Relaxed structures from a DFT study of interstitial O in amorphous In-Ga oxide (In:Ga = 3:1)

They can include metastable forms and reference structures, such as a clean host or a free molecule. Learned potentials proposed many of the starting structures, and made any amorphous part.

A periodic cell (Ga18In54O109), relaxed in r2SCAN:
181
Lattice="13.3473 0 0 0 13.3473 0 0 0 13.3473" pbc="T T T"
In 10.08 4.442 0.057
In 8.463 12.136 0.119
O 3.598 4.83 0.201
In 7.919 7.044 0.289
O 10.194 0.203 0.353
Ga 5.472 5.158 0.445
O 7.283 0.588 0.586
O 4.319 0.637 0.778
O 1.86 1.62 0.831
In 3.744 2.707 0.757
O 5.776 3.385 0.881
In 10.378 9.788 0.856
In 0.272 10.948 0.875
In 1.845 5.75 1.07
In 3.021 9.069 1.216
O 6.871 11.124 1.221
O 9.385 6.006 1.294
O 13.331 6.819 1.316
O 11.529 3.854 1.437
O 6.277 6.431 1.515
In 0.077 2.483 1.623
In 2.572 13.127 1.641
O 8.885 8.596 1.747
In 7.394 2.342 1.873
O 9.513 11.542 1.912
O 5.02 9.266 1.984
O 3.231 11.141 1.979
O 3.067 7.111 2.181
O 1.233 9.432 2.24
O 11.953 10.049 2.167
Ga 10.355 13.289 2.267
O 11.801 1.293 2.49
O 0.991 4.374 2.472
O 0.743 12.256 2.498
In 12.418 5.318 2.799
Ga 9.559 7.145 2.758
O 9.045 1.139 2.88
O 3.623 3.018 2.891
In 12.955 8.273 2.927
In 8.013 10.32 2.886
O 8.449 3.826 2.98
In 5.08 11.269 2.983
In 5.538 7.521 3.099
O 11.289 7.061 3.23
In 10.343 2.764 3.271
O 1.037 1.79 3.439
O 3.912 13.284 3.465
O 6.315 1.679 3.603
Ga 4.504 1.685 3.723
In 1.831 10.837 3.766
O 11.314 12.456 3.76
In 13.117 0.264 3.911
O 6.835 8.95 3.939
O 6.841 11.78 3.896
Ga 7.595 5.113 3.983
Ga 11.402 10.656 3.956
O 5.817 5.577 4.098
O 8.432 6.767 4.119
In 1.997 3.452 4.205
O 11.794 3.889 4.2
O 0.403 6.641 4.221
In 2.445 7.07 4.16
O 9.681 9.961 4.265
O 12.852 9.685 4.608
O 3.821 10.917 4.74
In 7.144 0.234 4.872
O 4.299 7.732 4.893
O 2.033 9.052 5.048
O 2.797 5.23 5.148
O 1.46 12.497 5.12
O 3.817 1.785 5.518
O 10.111 2.153 5.576
In 3.559 12.897 5.618
O 8.021 4.581 5.686
In 7.564 8.177 5.681
Ga 3.944 9.381 5.771
Ga 9.31 10.943 5.78
O 12.493 0.832 5.87
In 4.776 5.7 5.925
O 8.758 12.684 5.853
O 0.719 3.558 6.011
Ga 0.528 9.211 6.128
Ga 8.605 2.967 6.18
In 11.992 3.073 6.171
In 0.325 5.768 6.161
O 11.028 11.257 6.302
O 5.556 12.936 6.293
O 7.216 1.775 6.441
O 5.714 9.576 6.492
In 10.624 0.133 6.553
O 11.684 5.316 6.622
O 6.363 6.902 6.835
O 8.275 9.922 6.869
In 0.503 12.723 6.951
In 5.074 2.176 7.138
O 0.347 7.688 7.1
O 9.008 7.133 7.178
O 0.386 10.58 7.32
O 5.52 4.252 7.4
In 6.464 11.341 7.394
Ga 10.733 6.53 7.55
In 7.716 5.435 7.597
O 3.309 9.342 7.55
O 3.941 6.535 7.76
O 2.656 12.413 7.753
In 1.493 3.219 8.023
O 8.742 3.53 7.971
O 1.147 5.265 7.994
O 0.967 1.151 8.114
O 11.223 8.289 8.132
In 5.191 8.338 8.169
In 11.811 10.616 8.17
O 12.112 12.71 8.183
O 11.904 2.683 8.334
O 9.724 0.761 8.386
O 3.305 2.226 8.537
In 7.808 1.496 8.575
In 9.002 8.848 8.606
Ga 2.397 6.328 8.727
Ga 3.213 10.815 8.656
O 5.811 1.37 8.909
O 7.456 12.502 8.902
O 5.012 11.154 8.952
Ga 2.454 0.437 9.07
O 10.343 5.585 9.161
In 13.081 7.978 9.178
O 7.003 8.867 9.162
In 5.055 5.28 9.293
In 12.581 0.94 9.447
O 10.044 10.654 9.359
In 10.357 3.479 9.457
O 7.142 5.854 9.601
O 1.671 7.654 9.712
In 9.473 12.588 9.833
O 3.111 5.1 9.935
O 0.9 3.586 10.091
O 12.683 9.925 10.096
O 4.71 7.576 10.16
In 5.737 12.641 10.246
O 2.482 10.33 10.259
O 3.655 0.187 10.439
O 8.541 2.685 10.406
O 0.952 13.129 10.388
In 4.538 2.156 10.491
O 9.53 8.138 10.516
O 0.367 2.383 10.73
O 5.62 3.865 10.694
Ga 10.443 6.553 10.744
O 11.133 0.279 10.821
In 6.736 7.636 10.807
O 12.272 6.92 10.854
In 2.92 8.391 11.184
In 10.836 9.708 11.207
In 7.555 4.429 11.259
In 0.851 11.157 11.283
O 8.342 12.946 11.495
O 6.032 1.074 11.599
O 11.104 3.723 11.561
In 2.217 4.562 11.678
O 3.047 2.563 11.949
O 9.241 5.746 11.913
In 1.679 0.873 12.141
In 8.149 1.518 12.136
Ga 12.693 3.13 12.144
O 5.641 11.78 12.21
O 6.509 5.88 12.371
O 1.832 6.675 12.402
O 7.193 8.63 12.527
O 9.546 10.628 12.516
O 12.374 11.624 12.624
Ga 11.619 13.34 12.578
In 13.258 7.618 12.653
O 1.045 9.469 12.729
O 4.02 8.964 12.783
O 12.818 1.419 12.947
O 11.428 8.568 12.89
O 0.612 4.116 13.024
Ga 5.667 0.046 13.124
O 1.683 12.301 13.075
O 8.368 3.256 13.232
In 5.776 9.941 13.283

A periodic cell (Ga18In54O109), relaxed in HSE06:
181
Lattice="13.3473 0 0 0 13.3473 0 0 0 13.3473" pbc="T T T"
In 10.055 4.44 0.05
In 8.502 12.145 0.123
O 3.586 4.806 0.22
In 7.883 7.037 0.282
O 10.241 0.178 0.36
Ga 5.459 5.144 0.461
O 7.287 0.586 0.584
O 4.326 0.632 0.779
In 3.743 2.693 0.783
In 10.375 9.772 0.841
O 1.861 1.617 0.862
O 5.767 3.379 0.917
In 0.293 10.949 0.863
In 1.834 5.763 1.059
O 6.928 11.092 1.174
O 9.342 6.002 1.275
O 13.334 6.827 1.312
In 3.05 9.061 1.263
O 11.517 3.874 1.425
O 6.231 6.461 1.495
In 0.079 2.489 1.634
In 2.591 13.106 1.625
O 8.89 8.593 1.738
In 7.393 2.324 1.894
O 9.534 11.533 1.913
O 5.041 9.271 2.015
O 3.24 11.129 1.998
O 11.963 10.034 2.13
O 3.032 7.113 2.187
O 1.235 9.443 2.228
Ga 10.383 13.295 2.259
O 11.823 1.309 2.492
O 0.98 4.386 2.457
O 0.764 12.256 2.492
Ga 9.557 7.137 2.738
O 9.083 1.165 2.834
In 12.413 5.317 2.796
O 3.618 2.987 2.917
In 12.965 8.267 2.916
In 8.019 10.326 2.871
O 8.438 3.814 2.994
In 5.063 11.254 3.017
In 5.575 7.532 3.123
O 11.293 7.058 3.18
In 10.349 2.773 3.259
O 1.005 1.832 3.467
O 3.901 13.264 3.472
O 6.315 1.633 3.612
Ga 4.504 1.655 3.74
O 11.354 12.45 3.725
In 1.828 10.841 3.764
O 6.832 11.786 3.844
In 13.131 0.27 3.907
Ga 11.396 10.651 3.888
Ga 7.616 5.113 4.004
O 6.878 8.943 3.952
O 5.844 5.603 4.103
O 8.461 6.758 4.122
In 1.983 3.485 4.187
O 11.766 3.908 4.2
O 0.402 6.635 4.237
In 2.438 7.069 4.162
O 9.685 9.989 4.26
O 12.814 9.666 4.589
O 3.807 10.902 4.753
In 7.107 0.197 4.907
O 4.287 7.734 4.886
O 2.008 9.053 5.036
O 2.829 5.228 5.114
O 1.46 12.493 5.121
O 3.854 1.718 5.543
O 10.11 2.166 5.597
In 3.56 12.873 5.629
O 8.021 4.574 5.705
In 7.578 8.174 5.696
Ga 3.934 9.37 5.782
Ga 9.317 10.949 5.783
O 8.771 12.691 5.806
O 12.481 0.827 5.859
In 4.783 5.711 5.913
O 0.709 3.579 6.014
Ga 0.496 9.212 6.11
Ga 8.594 2.958 6.196
In 11.991 3.079 6.164
In 0.322 5.785 6.189
O 11.002 11.295 6.349
O 5.563 12.858 6.293
O 7.212 1.76 6.451
O 5.706 9.555 6.51
In 10.617 0.142 6.558
O 11.699 5.324 6.653
O 6.378 6.888 6.816
O 8.28 9.92 6.87
In 0.497 12.733 6.94
In 5.075 2.164 7.147
O 0.33 7.701 7.106
O 9.019 7.139 7.19
O 5.484 4.227 7.348
O 0.354 10.59 7.287
In 6.457 11.303 7.429
O 3.3 9.335 7.548
In 7.739 5.456 7.599
Ga 10.744 6.544 7.567
O 3.986 6.521 7.794
O 2.647 12.41 7.75
In 1.513 3.224 8.008
O 8.721 3.536 7.984
O 1.261 5.272 7.955
O 0.974 1.164 8.104
O 11.227 8.294 8.141
In 5.185 8.329 8.18
In 11.808 10.65 8.182
O 12.139 12.731 8.19
O 11.861 2.673 8.331
O 9.686 0.721 8.379
O 3.307 2.236 8.546
In 7.803 1.5 8.584
In 9.004 8.854 8.622
Ga 3.203 10.809 8.649
Ga 2.437 6.355 8.775
O 5.82 1.38 8.903
O 7.43 12.47 8.938
O 5 11.119 8.96
Ga 2.452 0.44 9.067
In 5.053 5.166 9.232
O 10.335 5.587 9.165
In 13.084 8.01 9.183
O 7.011 8.808 9.161
In 12.593 0.961 9.44
O 10.041 10.665 9.364
In 10.345 3.492 9.463
O 7.078 5.84 9.585
O 1.66 7.667 9.732
In 9.464 12.586 9.846
O 3.154 5.148 9.993
O 0.924 3.59 10.076
O 12.675 9.949 10.085
O 4.648 7.702 10.176
O 2.446 10.358 10.246
In 5.714 12.605 10.252
O 3.693 0.162 10.386
O 8.539 2.693 10.408
O 0.975 13.177 10.406
In 4.538 2.117 10.506
O 9.569 8.15 10.507
O 0.352 2.436 10.703
O 5.634 3.814 10.67
Ga 10.449 6.557 10.745
O 11.155 0.277 10.802
O 12.276 6.934 10.85
In 6.638 7.613 10.809
In 7.547 4.435 11.246
In 2.886 8.454 11.21
In 10.846 9.703 11.199
In 0.844 11.191 11.28
O 8.384 12.973 11.52
O 6.03 1.044 11.599
O 11.098 3.736 11.567
In 2.233 4.552 11.69
O 9.232 5.739 11.893
O 3.04 2.536 11.955
In 8.105 1.532 12.129
Ga 12.692 3.154 12.137
In 1.631 0.901 12.178
O 5.633 11.771 12.214
O 6.489 5.852 12.372
O 1.824 6.674 12.415
O 7.154 8.595 12.509
O 9.585 10.643 12.51
Ga 11.635 0 12.557
In 13.262 7.626 12.649
O 12.424 11.655 12.616
O 1.029 9.482 12.688
O 3.994 9.011 12.816
O 12.831 1.439 12.927
O 11.441 8.578 12.879
O 0.625 4.115 13.011
Ga 5.676 0.028 13.133
O 1.699 12.319 13.079
O 8.355 3.255 13.219
In 5.781 9.939 13.28

A periodic cell (Ga18In54O109, charge -1, net moment 1 μB), relaxed in r2SCAN:
181
Lattice="13.3473 0 0 0 13.3473 0 0 0 13.3473" pbc="T T T"
In 8.431 12.181 0.041
In 10.293 4.595 0.103
O 10.372 0.314 0.25
O 3.643 4.822 0.26
In 7.87 7.109 0.384
Ga 5.508 5.148 0.477
O 7.369 0.578 0.64
O 4.401 0.632 0.798
In 3.812 2.689 0.811
In 10.411 9.872 0.802
O 1.92 1.562 0.893
O 5.865 3.38 0.869
In 0.375 10.875 0.882
In 1.89 5.731 1.135
O 6.941 11.074 1.223
O 9.397 6.087 1.275
In 3.098 9.032 1.302
O 0.029 6.806 1.406
In 0.166 2.539 1.617
O 11.531 3.871 1.623
O 6.252 6.442 1.569
In 2.664 13.089 1.642
In 7.521 2.331 1.804
O 8.938 8.654 1.765
O 9.572 11.635 1.806
O 5.082 9.251 2.008
O 3.293 11.114 2.019
O 11.98 10.047 2.153
Ga 10.449 13.334 2.199
O 3.112 7.095 2.251
O 1.275 9.414 2.251
O 11.931 1.276 2.401
O 0.81 12.235 2.505
O 1.074 4.412 2.599
O 9.181 1.198 2.808
Ga 9.583 7.178 2.776
O 3.672 3.029 2.938
In 12.489 5.322 2.925
In 12.957 8.278 2.937
In 8.064 10.35 2.868
O 8.47 3.843 3.011
In 5.138 11.251 3.027
In 10.412 2.811 3.248
In 5.556 7.523 3.172
O 11.299 7.058 3.286
O 1.064 1.833 3.503
O 3.969 13.286 3.498
O 6.394 1.679 3.604
Ga 4.585 1.69 3.727
O 11.36 12.483 3.713
In 1.861 10.847 3.787
In 13.165 0.274 3.89
Ga 11.431 10.693 3.927
O 6.901 11.797 3.9
Ga 7.6 5.107 4.014
O 6.847 8.993 3.971
O 8.408 6.785 4.103
O 5.821 5.596 4.178
In 2.439 7.064 4.214
O 9.705 10.028 4.235
In 2.053 3.427 4.328
O 11.874 3.835 4.268
O 0.402 6.677 4.308
O 12.862 9.712 4.6
O 3.841 10.917 4.765
In 7.09 0.232 4.949
O 4.29 7.741 4.945
O 2.037 9.076 5.064
O 1.472 12.506 5.149
O 2.788 5.245 5.241
O 3.846 1.799 5.525
O 10.104 2.161 5.646
In 3.563 12.91 5.636
O 8.005 4.58 5.725
In 7.508 8.176 5.718
Ga 3.93 9.393 5.816
Ga 9.295 10.983 5.758
O 12.485 0.821 5.858
O 8.753 12.721 5.875
In 4.757 5.723 6.004
Ga 0.522 9.243 6.124
Ga 8.559 2.941 6.203
In 12.046 3.037 6.19
O 0.766 3.585 6.182
In 0.351 5.745 6.247
O 11.011 11.296 6.29
O 5.545 12.853 6.315
O 7.152 1.776 6.498
In 10.596 0.175 6.606
O 11.673 5.354 6.555
O 5.685 9.548 6.561
O 8.258 9.95 6.84
O 6.323 6.911 6.912
In 0.468 12.759 6.965
O 0.386 7.716 7.097
In 4.987 2.275 7.194
O 8.966 7.13 7.167
O 0.352 10.602 7.326
O 5.49 4.302 7.497
Ga 10.719 6.554 7.484
In 6.435 11.301 7.471
In 7.675 5.416 7.649
O 3.27 9.379 7.587
O 3.847 6.538 7.822
O 2.611 12.464 7.782
O 8.668 3.499 7.988
O 11.186 8.319 8.078
O 0.875 1.173 8.181
O 0.905 5.332 8.234
In 11.756 10.655 8.158
O 12.069 12.744 8.197
In 5.116 8.328 8.254
O 11.958 2.708 8.357
In 1.235 3.286 8.405
O 9.677 0.752 8.466
O 3.18 2.292 8.625
In 8.958 8.846 8.562
In 7.724 1.462 8.68
Ga 3.155 10.858 8.681
Ga 2.331 6.29 8.818
O 5.694 1.358 8.89
O 4.946 11.187 9.006
O 7.399 12.484 8.969
Ga 2.393 0.512 9.076
O 10.364 5.547 9.062
In 13.101 8.064 9.11
O 6.963 8.91 9.162
In 10.278 3.439 9.38
In 5.024 5.338 9.435
O 9.991 10.598 9.355
In 12.508 0.955 9.521
O 7.164 5.791 9.663
O 1.653 7.664 9.775
O 3.016 4.957 9.927
In 9.395 12.507 9.882
O 12.632 9.986 10.061
O 4.748 7.482 10.23
O 2.422 10.362 10.274
In 5.642 12.664 10.303
O 8.491 2.627 10.411
O 3.475 0.212 10.516
In 4.494 2.178 10.516
O 0.677 3.189 10.524
O 9.355 8.05 10.493
O 0.809 13.2 10.47
Ga 10.379 6.506 10.634
O 12.11 7.182 10.723
O 5.563 3.895 10.807
In 6.855 7.6 10.79
O 11.114 0.162 10.863
In 10.807 9.544 11.167
In 2.74 8.441 11.328
In 0.782 11.151 11.28
O 11.014 2.959 11.352
In 7.552 4.245 11.413
O 5.915 1.036 11.514
O 8.418 13.187 11.531
In 2.178 4.468 11.728
O 9.374 5.517 11.789
Ga 12.766 3.273 11.9
O 3.071 2.559 12.046
In 9.354 1.609 12.11
In 1.771 0.828 12.166
O 5.775 11.809 12.262
O 6.634 5.832 12.45
O 1.761 6.534 12.423
O 9.584 10.677 12.422
O 12.229 5.136 12.461
O 7.176 8.624 12.532
O 1.003 9.327 12.629
Ga 11.864 13.327 12.556
O 13.012 1.463 12.702
In 13.103 7.341 12.657
O 12.437 11.58 12.705
O 4.004 8.969 12.819
O 11.381 8.517 12.921
Ga 5.81 0.177 13.109
O 1.746 12.225 13.082
O 0.682 3.954 13.248
O 8.662 3.207 13.281
In 5.78 9.965 13.277

A periodic cell (Ga18In54O109, charge -1, net moment 1 μB), relaxed in HSE06:
181
Lattice="13.3473 0 0 0 13.3473 0 0 0 13.3473" pbc="T T T"
In 8.468 12.195 0.041
In 10.244 4.606 0.138
O 10.396 0.334 0.229
O 3.626 4.808 0.287
In 7.799 7.114 0.404
Ga 5.501 5.12 0.497
O 7.343 0.541 0.673
O 4.389 0.63 0.808
In 3.8 2.681 0.845
In 10.394 9.858 0.778
O 1.92 1.554 0.912
O 5.843 3.362 0.931
In 0.388 10.893 0.884
In 1.874 5.748 1.129
O 7.047 10.991 1.115
O 9.338 6.101 1.264
O 0.016 6.813 1.405
In 3.124 9.039 1.354
In 0.176 2.553 1.606
O 11.504 3.906 1.632
O 6.171 6.479 1.56
In 2.672 13.083 1.65
In 7.508 2.294 1.823
O 8.941 8.654 1.761
O 9.613 11.643 1.787
O 5.101 9.276 2.027
O 11.985 10.027 2.103
O 3.288 11.114 2.053
Ga 10.476 0.004 2.176
O 1.274 9.433 2.245
O 3.066 7.109 2.26
O 11.953 1.296 2.382
O 0.823 12.241 2.515
O 1.06 4.433 2.587
O 9.214 1.221 2.767
Ga 9.577 7.18 2.765
In 8.059 10.358 2.837
In 12.48 5.326 2.94
In 12.964 8.277 2.927
O 3.663 2.998 2.981
O 8.449 3.833 3.003
In 5.097 11.242 3.085
In 10.407 2.829 3.226
O 11.3 7.061 3.249
In 5.574 7.542 3.202
O 1.031 1.878 3.514
O 3.956 13.275 3.526
O 6.394 1.641 3.635
O 11.4 12.487 3.673
Ga 4.586 1.669 3.769
Ga 11.427 10.697 3.84
In 1.847 10.856 3.803
O 6.886 11.823 3.801
In 13.173 0.295 3.881
Ga 7.609 5.098 4.029
O 6.881 8.989 3.979
O 8.426 6.77 4.105
O 5.841 5.628 4.199
In 2.43 7.067 4.224
O 9.71 10.065 4.2
In 2.03 3.466 4.305
O 11.837 3.847 4.27
O 0.399 6.674 4.322
O 12.828 9.708 4.574
O 3.815 10.903 4.792
O 4.273 7.755 4.94
In 7.056 0.19 4.982
O 2.008 9.078 5.068
O 2.81 5.248 5.218
O 1.486 12.516 5.16
O 3.908 1.736 5.583
O 10.105 2.156 5.671
O 7.996 4.548 5.731
In 7.523 8.165 5.72
Ga 9.304 10.99 5.734
In 3.578 12.893 5.671
O 12.481 0.816 5.844
Ga 3.911 9.386 5.844
O 8.771 12.729 5.803
In 4.758 5.736 6.011
Ga 0.478 9.245 6.108
Ga 8.55 2.912 6.22
In 12.048 3.03 6.175
O 0.756 3.606 6.173
In 0.349 5.758 6.271
O 10.983 11.321 6.333
O 5.568 12.738 6.312
O 7.144 1.753 6.526
In 10.589 0.175 6.601
O 11.69 5.36 6.561
O 5.674 9.528 6.574
O 8.27 9.941 6.802
O 6.342 6.904 6.903
In 0.471 12.777 6.956
O 0.354 7.731 7.104
In 4.991 2.312 7.237
O 8.977 7.119 7.158
O 0.325 10.614 7.297
O 5.486 4.326 7.505
Ga 10.729 6.554 7.482
In 6.432 11.24 7.536
In 7.683 5.408 7.64
O 3.276 9.383 7.611
O 3.851 6.55 7.814
O 2.604 12.47 7.801
O 8.665 3.495 7.993
O 11.184 8.315 8.086
O 0.876 1.191 8.187
O 0.983 5.333 8.219
In 5.136 8.307 8.248
In 11.761 10.689 8.168
O 12.096 12.761 8.187
O 11.937 2.688 8.335
In 1.241 3.292 8.399
O 9.641 0.693 8.453
In 8.998 8.855 8.52
O 3.179 2.314 8.643
In 7.718 1.447 8.695
Ga 3.14 10.856 8.702
O 5.693 1.356 8.903
Ga 2.372 6.306 8.86
O 4.921 11.185 9.04
O 7.374 12.455 9.007
Ga 2.389 0.532 9.079
O 10.395 5.541 9.051
In 13.108 8.081 9.116
O 7.008 8.954 9.109
In 10.283 3.448 9.36
O 9.993 10.6 9.352
In 12.493 0.96 9.51
In 5.065 5.353 9.463
O 7.227 5.78 9.661
O 1.666 7.69 9.786
In 9.373 12.49 9.897
O 3.067 5.02 9.998
O 12.616 9.991 10.055
O 4.883 7.437 10.177
O 2.37 10.388 10.286
In 5.611 12.658 10.322
O 8.513 2.618 10.4
O 3.461 0.233 10.519
In 4.502 2.176 10.541
O 0.695 3.26 10.514
O 9.357 8.034 10.463
O 0.8 13.232 10.483
Ga 10.393 6.497 10.617
O 12.123 7.177 10.716
In 6.952 7.624 10.717
O 11.126 0.124 10.841
O 5.613 3.865 10.764
In 10.796 9.533 11.148
O 11.063 2.9 11.276
In 0.744 11.196 11.276
In 7.581 4.239 11.396
In 2.598 8.509 11.412
O 5.898 1.009 11.529
O 8.439 13.202 11.549
In 2.172 4.463 11.743
O 9.423 5.465 11.755
Ga 12.78 3.264 11.885
In 9.397 1.62 12.081
O 3.074 2.559 12.062
In 1.786 0.827 12.182
O 5.698 11.8 12.269
O 1.719 6.545 12.44
O 9.615 10.687 12.399
O 12.186 5.117 12.47
O 6.666 5.756 12.498
O 7.135 8.583 12.501
Ga 11.878 13.338 12.533
O 0.936 9.346 12.611
O 13.033 1.464 12.679
In 13.063 7.334 12.67
O 12.466 11.607 12.713
O 3.955 8.985 12.838
O 11.345 8.5 12.894
Ga 5.797 0.154 13.126
O 1.756 12.23 13.093
O 0.658 3.959 13.244
In 5.77 9.956 13.246
O 8.678 3.182 13.264

A periodic cell (Ga18In54O109, charge -2), relaxed in r2SCAN:
181
Lattice="13.3473 0 0 0 13.3473 0 0 0 13.3473" pbc="T T T"
In 8.438 12.163 0.023
In 10.231 4.623 0.097
O 10.35 0.309 0.256
O 3.608 4.791 0.266
In 7.903 6.981 0.293
Ga 5.466 5.139 0.507
O 7.358 0.543 0.655
O 4.414 0.612 0.808
In 3.805 2.668 0.825
In 10.387 9.867 0.784
O 1.937 1.566 0.925
O 5.838 3.366 0.9
In 0.375 10.874 0.872
In 1.838 5.709 1.101
O 6.956 11.038 1.198
In 3.102 9.013 1.305
O 9.367 6.043 1.368
O 13.338 6.795 1.392
In 0.131 2.543 1.528
O 11.531 3.884 1.569
O 6.277 6.418 1.572
In 2.672 13.076 1.634
In 7.495 2.302 1.812
O 8.933 8.65 1.763
O 9.569 11.628 1.801
O 5.085 9.232 2.012
O 3.296 11.1 2.014
O 11.978 10.052 2.127
O 3.075 7.07 2.218
O 1.274 9.411 2.242
Ga 10.431 13.334 2.197
O 11.898 1.292 2.396
O 0.812 12.235 2.499
O 1.037 4.415 2.584
O 9.162 1.189 2.817
Ga 9.563 7.205 2.797
In 12.457 5.331 2.907
In 12.949 8.278 2.915
In 8.069 10.338 2.86
O 3.664 3.015 2.964
O 8.451 3.82 3.007
In 5.141 11.242 3.016
In 10.401 2.813 3.212
In 5.604 7.518 3.171
O 11.287 7.079 3.296
O 1.015 1.861 3.472
O 3.961 13.271 3.505
O 6.383 1.662 3.626
O 11.36 12.486 3.698
Ga 4.573 1.674 3.753
In 1.866 10.848 3.78
In 13.156 0.286 3.871
Ga 11.436 10.695 3.882
O 6.907 11.806 3.862
Ga 7.601 5.096 4.009
O 6.866 8.993 3.987
O 8.411 6.778 4.143
O 5.823 5.59 4.173
In 2.439 7.057 4.19
O 9.721 10.028 4.226
In 2.013 3.445 4.292
O 11.799 3.882 4.268
O 0.395 6.677 4.299
O 12.865 9.724 4.574
O 3.854 10.901 4.758
O 4.294 7.735 4.922
In 7.086 0.21 4.966
O 2.044 9.073 5.042
O 1.484 12.505 5.143
O 2.789 5.243 5.223
O 3.87 1.75 5.559
O 10.107 2.141 5.653
O 7.975 4.541 5.715
In 7.537 8.161 5.733
In 3.584 12.88 5.655
O 12.488 0.824 5.845
Ga 3.948 9.378 5.811
Ga 9.319 10.969 5.757
O 8.75 12.698 5.887
In 4.756 5.729 5.999
Ga 0.521 9.25 6.091
Ga 8.564 2.921 6.207
In 12.03 3.05 6.18
O 0.746 3.593 6.157
In 0.339 5.756 6.241
O 11.024 11.325 6.291
O 5.573 12.788 6.322
O 7.165 1.754 6.52
In 10.598 0.179 6.615
O 11.682 5.326 6.638
O 5.706 9.525 6.559
O 8.312 9.902 6.837
O 6.342 6.902 6.904
In 0.474 12.774 6.951
O 0.421 7.729 7.074
In 4.993 2.287 7.214
O 9.011 7.047 7.241
O 0.351 10.598 7.308
O 5.49 4.308 7.496
In 6.482 11.256 7.492
In 7.663 5.387 7.638
Ga 10.764 6.51 7.636
O 3.28 9.377 7.573
O 3.865 6.546 7.814
O 2.616 12.457 7.774
O 8.708 3.506 7.982
O 11.225 8.334 8.047
O 0.886 1.184 8.175
O 0.946 5.335 8.206
In 11.756 10.697 8.155
O 12.092 12.776 8.201
In 5.145 8.335 8.27
O 11.954 2.693 8.352
In 1.223 3.293 8.405
O 9.679 0.721 8.486
O 3.175 2.303 8.643
In 9.035 8.793 8.581
In 7.734 1.434 8.701
Ga 3.168 10.851 8.676
Ga 2.353 6.299 8.813
O 5.706 1.336 8.883
O 4.968 11.12 9.005
O 7.412 12.454 8.992
Ga 2.399 0.509 9.077
In 13.18 8.208 9.064
O 7.029 8.917 9.135
O 10.513 5.523 9.244
In 10.289 3.43 9.395
O 10.011 10.579 9.36
In 12.518 0.982 9.541
In 5.037 5.355 9.462
O 7.182 5.746 9.656
O 1.701 7.7 9.741
In 9.415 12.474 9.92
O 3.029 4.99 9.95
O 12.674 10.111 10.037
O 4.842 7.471 10.21
O 2.419 10.379 10.27
In 5.632 12.623 10.3
O 8.496 2.632 10.416
O 3.536 0.148 10.451
In 4.496 2.127 10.517
O 0.605 3.291 10.518
O 9.417 7.96 10.507
O 0.841 13.267 10.477
O 12.128 7.495 10.688
In 6.984 7.581 10.746
O 5.559 3.843 10.76
O 11.123 0.191 10.883
Ga 10.554 6.404 10.885
In 10.867 9.467 11.149
In 0.797 11.204 11.283
O 11.002 2.99 11.396
In 7.511 4.237 11.424
In 2.686 8.462 11.362
O 5.924 1 11.518
O 8.422 13.197 11.534
In 2.189 4.444 11.731
Ga 12.697 3.603 11.889
O 9.134 5.68 11.928
O 3.061 2.519 12.027
In 9.365 1.615 12.115
In 1.682 0.888 12.218
O 11.841 5.401 12.182
O 5.782 11.767 12.259
O 6.499 5.789 12.437
O 1.737 6.557 12.402
O 9.622 10.682 12.375
O 7.21 8.569 12.527
Ga 11.87 0.011 12.588
In 13.06 7.31 12.641
O 0.998 9.359 12.626
O 12.451 11.611 12.71
O 12.994 1.488 12.774
O 4.003 8.957 12.818
O 11.354 8.487 12.97
Ga 5.809 0.137 13.109
O 1.751 12.252 13.078
O 0.67 4.006 13.208
O 8.634 3.192 13.289
In 5.811 9.905 13.262
